Relaxed crystal structures

InTiWN2 (P4/nmm), relaxed in r2SCAN:
{"group": "P4/nmm", "origin": 2, "cell": {"a": 2.975, "c": 14.728}, "sites": [["In", "2c", 0.25, 0.25, 0.0822], ["Ti", "2c", 0.25, 0.25, 0.5794], ["W", "2c", 0.25, 0.25, 0.2846], ["N", "2c", 0.25, 0.25, 0.4307], ["N", "2c", 0.25, 0.25, 0.7268]]}

InTiWN2 (P3m1), relaxed in r2SCAN:
{"group": "P3m1", "cell": {"a": 2.953, "c": 8.382}, "sites": [["Ti", "1a", 0, 0, 0], ["N", "1b", "1/3", "2/3", 0.1559], ["W", "1c", "2/3", "1/3", 0.3134], ["N", "1b", "1/3", "2/3", 0.4577], ["In", "1b", "1/3", "2/3", 0.7189]]}

InTiWN2 (P4mm), relaxed in r2SCAN:
{"group": "P4mm", "cell": {"a": 4.147, "c": 48.352}, "sites": [["Ti", "1a", 0, 0, 0], ["Ti", "1b", 0.5, 0.5, 0.0002], ["N", "2c", 0.5, 0, -0.0017], ["Ti", "2c", 0.5, 0, 0.0428], ["N", "1a", 0, 0, 0.0425], ["N", "1b", 0.5, 0.5, 0.0426], ["Ti", "1a", 0, 0, 0.0868], ["Ti", "1b", 0.5, 0.5, 0.0871], ["N", "2c", 0.5, 0, 0.087], ["Ti", "2c", 0.5, 0, 0.1314], ["N", "1a", 0, 0, 0.1308], ["N", "1b", 0.5, 0.5, 0.1309], ["Ti", "1a", 0, 0, 0.175], ["Ti", "1b", 0.5, 0.5, 0.1741], ["N", "2c", 0.5, 0, 0.176], ["Ti", "2c", 0.5, 0, 0.2221], ["N", "1a", 0, 0, 0.2178], ["N", "1b", 0.5, 0.5, 0.2202], ["W", "1b", 0.5, 0.5, 0.2647], ["N", "2c", 0.5, 0, 0.2634], ["W", "2c", 0.5, 0, 0.3053], ["N", "1a", 0, 0, 0.3056], ["W", "1b", 0.5, 0.5, 0.348], ["N", "2c", 0.5, 0, 0.3478], ["W", "2c", 0.5, 0, 0.39], ["N", "1a", 0, 0, 0.3901], ["W", "1b", 0.5, 0.5, 0.4325], ["N", "2c", 0.5, 0, 0.4324], ["W", "2c", 0.5, 0, 0.474], ["N", "1a", 0, 0, 0.4752], ["W", "1b", 0.5, 0.5, 0.5178], ["N", "2c", 0.5, 0, 0.5174], ["W", "2c", 0.5, 0, 0.5575], ["N", "1a", 0, 0, 0.5594], ["In", "1b", 0.5, 0.5, 0.603], ["In", "1a", 0, 0, 0.6254], ["In", "1b", 0.5, 0.5, 0.6659], ["In", "1a", 0, 0, 0.692], ["In", "1b", 0.5, 0.5, 0.7303], ["In", "1a", 0, 0, 0.7575], ["In", "1b", 0.5, 0.5, 0.7954], ["In", "1a", 0, 0, 0.8222], ["In", "1b", 0.5, 0.5, 0.8614], ["In", "1a", 0, 0, 0.8861], ["In", "2c", 0.5, 0, 0.9384]]}

InTiWN2 (P4/nmm), relaxed in r2SCAN:
{"group": "P4/nmm", "origin": 2, "cell": {"a": 4.144, "c": 64.747}, "sites": [["Ti", "2c", 0.25, 0.25, -0.0001], ["N", "2a", 0.75, 0.25, 0], ["Ti", "4f", 0.75, 0.25, 0.0332], ["N", "2c", 0.25, 0.25, 0.0331], ["N", "2c", 0.25, 0.25, 0.9671], ["Ti", "2c", 0.25, 0.25, 0.0662], ["Ti", "2c", 0.25, 0.25, 0.9339], ["N", "4f", 0.75, 0.25, 0.0664], ["Ti", "4f", 0.75, 0.25, 0.1023], ["N", "2c", 0.25, 0.25, 0.1], ["N", "2c", 0.25, 0.25, 0.9025], ["Ti", "2c", 0.25, 0.25, 0.1322], ["N", "4f", 0.75, 0.25, 0.132], ["W", "4f", 0.75, 0.25, 0.1626], ["N", "2c", 0.25, 0.25, 0.8363], ["W", "2c", 0.25, 0.25, 0.1947], ["N", "4f", 0.75, 0.25, 0.195], ["W", "4f", 0.75, 0.25, 0.2257], ["N", "2c", 0.25, 0.25, 0.7732], ["W", "2c", 0.25, 0.25, 0.2587], ["N", "4f", 0.75, 0.25, 0.2584], ["W", "4f", 0.75, 0.25, 0.2883], ["N", "2c", 0.25, 0.25, 0.7103], ["In", "2c", 0.25, 0.25, 0.3222], ["In", "2c", 0.25, 0.25, 0.3689], ["In", "2c", 0.25, 0.25, 0.4164], ["In", "2c", 0.25, 0.25, 0.4649], ["In", "2c", 0.25, 0.25, 0.5136], ["In", "2c", 0.25, 0.25, 0.5627], ["In", "2c", 0.25, 0.25, 0.6115], ["In", "2c", 0.25, 0.25, 0.6609]]}

In8Ti7W9N16 (P4/nmm), no spin, relaxed in r2SCAN:
{"group": "P4/nmm", "origin": 2, "cell": {"a": 4.141, "c": 64.878}, "sites": [["Ti", "2c", 0.25, 0.25, 0.0003], ["N", "2a", 0.75, 0.25, 0], ["Ti", "4f", 0.75, 0.25, 0.0331], ["N", "2c", 0.25, 0.25, 0.0329], ["N", "2c", 0.25, 0.25, 0.9674], ["Ti", "2c", 0.25, 0.25, 0.0649], ["Ti", "2c", 0.25, 0.25, 0.9343], ["N", "4f", 0.75, 0.25, 0.0664], ["Ti", "4f", 0.75, 0.25, 0.1009], ["N", "2c", 0.25, 0.25, 0.0994], ["N", "2c", 0.25, 0.25, 0.9024], ["W", "2c", 0.25, 0.25, 0.1325], ["N", "4f", 0.75, 0.25, 0.1317], ["W", "4f", 0.75, 0.25, 0.1628], ["N", "2c", 0.25, 0.25, 0.8369], ["W", "2c", 0.25, 0.25, 0.195], ["N", "4f", 0.75, 0.25, 0.1946], ["W", "4f", 0.75, 0.25, 0.2256], ["N", "2c", 0.25, 0.25, 0.7733], ["W", "2c", 0.25, 0.25, 0.2585], ["N", "4f", 0.75, 0.25, 0.258], ["W", "4f", 0.75, 0.25, 0.2879], ["N", "2c", 0.25, 0.25, 0.7106], ["In", "2c", 0.25, 0.25, 0.3218], ["In", "2c", 0.25, 0.25, 0.3684], ["In", "2c", 0.25, 0.25, 0.4161], ["In", "2c", 0.25, 0.25, 0.4645], ["In", "2c", 0.25, 0.25, 0.5136], ["In", "2c", 0.25, 0.25, 0.5626], ["In", "2c", 0.25, 0.25, 0.6118], ["In", "2c", 0.25, 0.25, 0.6612]]}

InTiWN2 (Amm2), relaxed in r2SCAN:
{"group": "Amm2", "cell": {"a": 4.144, "b": 4.15, "c": 128.567}, "sites": [["Ti", "2a", 0, 0, 0.0083], ["Ti", "2b", 0.5, 0.5, 0.0084], ["N", "2b", 0.5, 0, 0.008], ["N", "2a", 0, 0.5, 0.0081], ["Ti", "2b", 0.5, 0, 0.0247], ["Ti", "2a", 0, 0.5, 0.0246], ["N", "2a", 0, 0, 0.0247], ["N", "2b", 0.5, 0.5, 0.0248], ["Ti", "2a", 0, 0, 0.0412], ["Ti", "2b", 0.5, 0.5, 0.0409], ["N", "2b", 0.5, 0, 0.0416], ["N", "2a", 0, 0.5, 0.0415], ["Ti", "2b", 0.5, 0, 0.0591], ["Ti", "2a", 0, 0.5, 0.0591], ["N", "2a", 0, 0, 0.0572], ["N", "2b", 0.5, 0.5, 0.0582], ["W", "2b", 0.5, 0.5, 0.0748], ["N", "2b", 0.5, 0, 0.0745], ["N", "2a", 0, 0.5, 0.0745], ["W", "2b", 0.5, 0, 0.0903], ["W", "2a", 0, 0.5, 0.0903], ["N", "2a", 0, 0, 0.0904], ["W", "2b", 0.5, 0.5, 0.1064], ["N", "2b", 0.5, 0, 0.1063], ["N", "2a", 0, 0.5, 0.1063], ["W", "2b", 0.5, 0, 0.1219], ["W", "2a", 0, 0.5, 0.1219], ["N", "2a", 0, 0, 0.1224], ["W", "2b", 0.5, 0.5, 0.1385], ["N", "2b", 0.5, 0, 0.1383], ["N", "2a", 0, 0.5, 0.1383], ["W", "2b", 0.5, 0, 0.1534], ["W", "2a", 0, 0.5, 0.1534], ["N", "2a", 0, 0, 0.154], ["In", "2b", 0.5, 0.5, 0.1704], ["In", "2a", 0, 0, 0.179], ["In", "2b", 0.5, 0.5, 0.194], ["In", "2a", 0, 0, 0.2041], ["In", "2b", 0.5, 0.5, 0.218], ["In", "2a", 0, 0, 0.2289], ["In", "2b", 0.5, 0.5, 0.2423], ["In", "2a", 0, 0, 0.2537], ["In", "2b", 0.5, 0.5, 0.2668], ["In", "2a", 0, 0, 0.2787], ["In", "2b", 0.5, 0.5, 0.2916], ["In", "2a", 0, 0, 0.3038], ["In", "2b", 0.5, 0.5, 0.3163], ["In", "2a", 0, 0, 0.3283], ["In", "2b", 0.5, 0.5, 0.3399], ["In", "2a", 0, 0, 0.3526], ["Ti", "2a", 0, 0.5, 0.9914], ["Ti", "2b", 0.5, 0, 0.9912], ["N", "2b", 0.5, 0.5, 0.9917], ["N", "2a", 0, 0, 0.9916], ["Ti", "2b", 0.5, 0.5, 0.975], ["Ti", "2a", 0, 0, 0.9751], ["N", "2a", 0, 0.5, 0.975], ["N", "2b", 0.5, 0, 0.9749], ["Ti", "2a", 0, 0.5, 0.9584], ["Ti", "2b", 0.5, 0, 0.9588], ["N", "2b", 0.5, 0.5, 0.9581], ["N", "2a", 0, 0, 0.9582], ["Ti", "2b", 0.5, 0.5, 0.9406], ["Ti", "2a", 0, 0, 0.9406], ["N", "2a", 0, 0.5, 0.9425], ["N", "2b", 0.5, 0, 0.9415], ["W", "2b", 0.5, 0, 0.9248], ["N", "2b", 0.5, 0.5, 0.9251], ["N", "2a", 0, 0, 0.9252], ["W", "2b", 0.5, 0.5, 0.9094], ["W", "2a", 0, 0, 0.9095], ["N", "2a", 0, 0.5, 0.9093], ["W", "2b", 0.5, 0, 0.8934], ["N", "2b", 0.5, 0.5, 0.8932], ["N", "2a", 0, 0, 0.8935], ["W", "2b", 0.5, 0.5, 0.8775], ["W", "2a", 0, 0, 0.8778], ["N", "2a", 0, 0.5, 0.8776], ["W", "2b", 0.5, 0, 0.8627], ["N", "2a", 0, 0, 0.8616]]}

InTiWN2 (Cmcm), relaxed in r2SCAN:
{"group": "Cmcm", "cell": {"a": 4.149, "b": 96.073, "c": 4.15}, "sites": [["Ti", "4c", 0.5, 0.011, 0.25], ["Ti", "4c", 0, 0.0113, 0.75], ["N", "4c", 0, 0.011, 0.25], ["N", "4c", 0.5, 0.0111, 0.75], ["Ti", "4c", 0, 0.0334, 0.25], ["Ti", "4c", 0.5, 0.0329, 0.75], ["N", "4c", 0.5, 0.0336, 0.25], ["N", "4c", 0, 0.0337, 0.75], ["Ti", "4c", 0.5, 0.0569, 0.25], ["Ti", "4c", 0, 0.0567, 0.75], ["N", "4c", 0, 0.0549, 0.25], ["N", "4c", 0.5, 0.056, 0.75], ["W", "4c", 0.5, 0.0784, 0.75], ["N", "4c", 0.5, 0.0777, 0.25], ["N", "4c", 0, 0.0777, 0.75], ["W", "4c", 0.5, 0.0985, 0.25], ["W", "4c", 0, 0.0984, 0.75], ["N", "4c", 0, 0.0992, 0.25], ["W", "4c", 0.5, 0.1208, 0.75], ["N", "4c", 0.5, 0.1205, 0.25], ["N", "4c", 0, 0.1204, 0.75], ["W", "4c", 0.5, 0.1407, 0.25], ["W", "4c", 0, 0.1406, 0.75], ["N", "4c", 0, 0.1415, 0.25], ["In", "4c", 0.5, 0.1635, 0.75], ["In", "4c", 0, 0.1741, 0.25], ["In", "4c", 0.5, 0.1947, 0.75], ["In", "4c", 0, 0.2072, 0.25], ["In", "4c", 0.5, 0.2271, 0.75], ["In", "4c", 0, 0.2401, 0.25]]}

InTiWN2 (Amm2), relaxed in r2SCAN:
{"group": "Amm2", "cell": {"a": 4.145, "b": 4.145, "c": 97.126}, "sites": [["Ti", "2a", 0, 0, 0], ["Ti", "2b", 0.5, 0.5, 0], ["N", "2b", 0.5, 0, 0.9992], ["N", "2a", 0, 0.5, 0.999], ["Ti", "2b", 0.5, 0, 0.0213], ["Ti", "2a", 0, 0.5, 0.0212], ["N", "2a", 0, 0, 0.0211], ["N", "2b", 0.5, 0.5, 0.0212], ["Ti", "2a", 0, 0, 0.0432], ["Ti", "2b", 0.5, 0.5, 0.0434], ["N", "2b", 0.5, 0, 0.0433], ["N", "2a", 0, 0.5, 0.0433], ["Ti", "2b", 0.5, 0, 0.0653], ["Ti", "2a", 0, 0.5, 0.0655], ["N", "2a", 0, 0, 0.0651], ["N", "2b", 0.5, 0.5, 0.0651], ["Ti", "2a", 0, 0, 0.0871], ["Ti", "2b", 0.5, 0.5, 0.0866], ["N", "2b", 0.5, 0, 0.0876], ["N", "2a", 0, 0.5, 0.0876], ["Ti", "2b", 0.5, 0, 0.1107], ["Ti", "2a", 0, 0.5, 0.1106], ["N", "2a", 0, 0, 0.1084], ["N", "2b", 0.5, 0.5, 0.1096], ["W", "2b", 0.5, 0.5, 0.1318], ["N", "2b", 0.5, 0, 0.1312], ["N", "2a", 0, 0.5, 0.1312], ["W", "2b", 0.5, 0, 0.152], ["W", "2a", 0, 0.5, 0.152], ["N", "2a", 0, 0, 0.1522], ["W", "2b", 0.5, 0.5, 0.1733], ["N", "2b", 0.5, 0, 0.1732], ["N", "2a", 0, 0.5, 0.1732], ["W", "2b", 0.5, 0, 0.1941], ["W", "2a", 0, 0.5, 0.1941], ["N", "2a", 0, 0, 0.1942], ["W", "2b", 0.5, 0.5, 0.2154], ["N", "2b", 0.5, 0, 0.2153], ["N", "2a", 0, 0.5, 0.2153], ["W", "2b", 0.5, 0, 0.236], ["W", "2a", 0, 0.5, 0.236], ["N", "2a", 0, 0, 0.2366], ["W", "2b", 0.5, 0.5, 0.2578], ["N", "2b", 0.5, 0, 0.2576], ["N", "2a", 0, 0.5, 0.2576], ["W", "2b", 0.5, 0, 0.2776], ["W", "2a", 0, 0.5, 0.2775], ["N", "2a", 0, 0, 0.2784], ["In", "2b", 0.5, 0.5, 0.3001], ["In", "2b", 0.5, 0.5, 0.3313], ["In", "2b", 0.5, 0.5, 0.3633], ["In", "2b", 0.5, 0.5, 0.3957], ["In", "2b", 0.5, 0.5, 0.4287], ["In", "2b", 0.5, 0.5, 0.4629], ["In", "2a", 0, 0, 0.3111], ["In", "2a", 0, 0, 0.3439], ["In", "2a", 0, 0, 0.3765], ["In", "2a", 0, 0, 0.4088], ["In", "2a", 0, 0, 0.4404], ["In", "2a", 0, 0, 0.4719]]}

InTiWN2 (Cmcm), relaxed in r2SCAN:
{"group": "Cmcm", "cell": {"a": 4.161, "b": 94.133, "c": 4.161}, "sites": [["Ti", "4c", 0, 0.0108, 0.25], ["Ti", "4c", 0.5, 0.0112, 0.75], ["N", "4c", 0.5, 0.0115, 0.25], ["N", "4c", 0, 0.0115, 0.75], ["Ti", "4c", 0.5, 0.0341, 0.25], ["Ti", "4c", 0, 0.034, 0.75], ["N", "4c", 0, 0.0338, 0.25], ["N", "4c", 0.5, 0.0342, 0.75], ["Ti", "4c", 0, 0.0569, 0.25], ["Ti", "4c", 0.5, 0.0566, 0.75], ["N", "4c", 0.5, 0.0564, 0.25], ["N", "4c", 0, 0.0564, 0.75], ["W", "4c", 0.5, 0.0794, 0.25], ["W", "4c", 0, 0.0794, 0.75], ["N", "4c", 0, 0.0794, 0.25], ["W", "4c", 0.5, 0.1003, 0.75], ["N", "4c", 0.5, 0.1008, 0.25], ["N", "4c", 0, 0.1008, 0.75], ["W", "4c", 0.5, 0.1225, 0.25], ["W", "4c", 0, 0.1225, 0.75], ["N", "4c", 0, 0.1224, 0.25], ["W", "4c", 0.5, 0.1433, 0.75], ["N", "4c", 0.5, 0.1445, 0.25], ["N", "4c", 0, 0.1445, 0.75], ["In", "4c", 0, 0.158, 0.25], ["In", "4c", 0.5, 0.1756, 0.75], ["In", "4c", 0, 0.1904, 0.25], ["In", "4c", 0.5, 0.208, 0.75], ["In", "4c", 0, 0.224, 0.25], ["In", "4c", 0.5, 0.2418, 0.75]]}

InTiWN2 (Cmcm), no spin, relaxed in r2SCAN:
{"group": "Cmcm", "cell": {"a": 4.174, "b": 92.125, "c": 4.18}, "sites": [["Ti", "4c", 0.5, 0.0111, 0.25], ["Ti", "4c", 0, 0.0111, 0.75], ["N", "4c", 0, 0.0118, 0.25], ["N", "4c", 0.5, 0.0118, 0.75], ["Ti", "4c", 0, 0.0346, 0.25], ["Ti", "4c", 0.5, 0.0346, 0.75], ["N", "4c", 0.5, 0.0346, 0.25], ["N", "4c", 0, 0.0346, 0.75], ["Ti", "4c", 0.5, 0.0588, 0.25], ["Ti", "4c", 0, 0.0588, 0.75], ["N", "4c", 0, 0.0569, 0.25], ["N", "4c", 0.5, 0.0569, 0.75], ["W", "4c", 0.5, 0.0803, 0.75], ["W", "4c", 0, 0.0804, 0.25], ["N", "4c", 0.5, 0.0827, 0.25], ["N", "4c", 0, 0.0827, 0.75], ["W", "4c", 0.5, 0.1127, 0.25], ["W", "4c", 0, 0.1127, 0.75], ["N", "4c", 0, 0.1036, 0.25], ["N", "4c", 0.5, 0.1037, 0.75], ["W", "4c", 0.5, 0.1345, 0.75], ["W", "4c", 0, 0.1344, 0.25], ["N", "4c", 0.5, 0.1358, 0.25], ["N", "4c", 0, 0.1358, 0.75], ["In", "4c", 0.5, 0.1663, 0.75], ["In", "4c", 0, 0.1673, 0.25], ["In", "4c", 0.5, 0.1979, 0.75], ["In", "4c", 0, 0.2021, 0.25], ["In", "4c", 0.5, 0.2301, 0.75], ["In", "4c", 0, 0.2367, 0.25]]}

InTiWN2 (C2/m), relaxed in r2SCAN:
{"group": "C2/m", "cell": {"a": 5.102, "b": 8.823, "c": 35.491, "beta": 94.07}, "sites": [["In", "4i", 0.1712, 0, 0.3457], ["In", "4i", 0.2378, 0, 0.4762], ["In", "8j", 0.1724, 0.3338, 0.3484], ["In", "8j", 0.2175, 0.3329, 0.4368], ["Ti", "4i", 0.0525, 0, 0.1066], ["Ti", "4i", 0.4184, 0, 0.1727], ["Ti", "8j", 0.0525, 0.3333, 0.1066], ["Ti", "8j", 0.0815, 0.1667, 0.8273], ["W", "4i", 0.3179, 0, 0.9677], ["W", "4i", 0.4578, 0, 0.2508], ["W", "8j", 0.0431, 0.1669, 0.7492], ["W", "8j", 0.1821, 0.1667, 0.0323], ["N", "4i", 0.1052, 0, 0.2129], ["N", "4i", 0.1405, 0, 0.2843], ["N", "4i", 0.2646, 0, 0.8605], ["N", "4i", 0.367, 0, 0.0689], ["N", "8j", 0.1051, 0.3333, 0.213], ["N", "8j", 0.133, 0.1667, 0.9311], ["N", "8j", 0.1409, 0.3331, 0.2849], ["N", "8j", 0.2354, 0.1666, 0.1395]]}

InTiWN2 (P3m1), no spin, relaxed in r2SCAN:
{"group": "P3m1", "cell": {"a": 2.961, "c": 33.467}, "sites": [["In", "1a", 0, 0, 0.0464], ["In", "1a", 0, 0, 0.1428], ["N", "1a", 0, 0, 0.209], ["W", "1b", "1/3", "2/3", 0.2448], ["N", "1a", 0, 0, 0.2846], ["Ti", "1b", "1/3", "2/3", 0.3272], ["N", "1c", "2/3", "1/3", 0.3615], ["Ti", "1a", 0, 0, 0.3952], ["N", "1b", "1/3", "2/3", 0.4388], ["W", "1c", "2/3", "1/3", 0.4764], ["N", "1b", "1/3", "2/3", 0.5184], ["W", "1c", "2/3", "1/3", 0.5604], ["N", "1b", "1/3", "2/3", 0.5979], ["Ti", "1a", 0, 0, 0.6412], ["N", "1c", "2/3", "1/3", 0.675], ["Ti", "1b", "1/3", "2/3", 0.7098], ["N", "1a", 0, 0, 0.7517], ["W", "1b", "1/3", "2/3", 0.7909], ["In", "1a", 0, 0, 0.8641], ["In", "1a", 0, 0, 0.9534]]}

InTiWN2 (P-3m1), no spin, relaxed in r2SCAN:
{"group": "P-3m1", "cell": {"a": 2.957, "c": 33.982}, "sites": [["In", "2c", 0, 0, 0.0457], ["In", "2c", 0, 0, 0.1404], ["Ti", "2c", 0, 0, 0.3893], ["Ti", "2d", "1/3", "2/3", 0.3205], ["W", "2d", "2/3", "1/3", 0.2411], ["W", "2d", "1/3", "2/3", 0.5336], ["N", "2c", 0, 0, 0.2058], ["N", "2c", 0, 0, 0.28], ["N", "2d", "1/3", "2/3", 0.4285], ["N", "2d", "1/3", "2/3", 0.6454]]}
